KTlTeSe4 (Cm)

The starting structure is a guess, made by putting other elements into another crystal's structure, and relaxing or resizing it with learned potentials.

We optimised the atoms and lattice with plane-wave r2SCAN in our DFT code, keeping the symmetry. We then ran the hybrid HSE06 (VASP) on the result. For comparison we relaxed it with PBEsol (our DFT code) and the machine-learned potential PET-OMat-S.

Computing times, on virtual CPUs of a shared Intel Xeon server
Method | k-points | One run
r2SCAN (our DFT code) | 4×4×6 | 2.9 min on 2 CPUs
PBEsol (our DFT code) | 4×4×6 | 2.6 min on 1 CPU
r2SCAN+SOC (our DFT code) | 4×4×6 | 5.2 min on 2 CPUs
HSE06 (VASP) | 2×2×3 | not given
MN12-SX (VASP) | 2×2×3 | not given
PET-OMat-S | n/a | under 1 s on 1 CPU
One run is the wall time to compute the 7-atom cell from scratch, at fixed geometry with those k-points, plus any analysis of its bands, orbitals and charges, which differs between methods.

Spin-orbit coupling is left out of the properties listed below, though the crystal holds Te and Tl.

The crystal is monoclinic (Cm). Its primitive cell in POSCAR format:
KTlTeSe4
1.0
-6.8295 0.027 -0.1032
-1.4818 6.6669 -0.1032
1.8161 -1.4627 -4.6518
K Se Te Tl
1 4 1 1
Direct
0.9994 0.9994 0.0081
0.8152 0.3435 0.5824
0.3435 0.8152 0.5824
0.9988 0.5138 0.0569
0.5138 0.9988 0.0569
0.6712 0.6712 0.3212
0.3574 0.3574 0.6765

Property | Method and value
Band gap (eV) | r2SCAN gives 0.91, HSE06 gives 1.32, PBEsol gives 0.35
Formation energy (eV/atom) | r2SCAN gives −0.485, PBEsol gives −0.391, PET-OMat-S gives −0.428
Volume per atom (Å³) | r2SCAN gives 30.52, PBEsol gives 28.58, PET-OMat-S gives 31.25
Bulk modulus (GPa) | PBEsol gives 25, PET-OMat-S gives 17
Harmonic-mean electron mass (m_e) | r2SCAN gives 0.297, PBEsol gives 0.180
Harmonic-mean hole mass (m_e) | PBEsol gives 0.50
Shear modulus (GPa) | PBEsol gives 11, PET-OMat-S gives 8

In r2SCAN the gap is indirect; the valence edge is mainly Se p. HLE16 in the program VASP disagrees on the harmonic-mean electron mass, giving 0.445 m_e.

At 0 K, r2SCAN finds no imaginary vibration at the zone centre.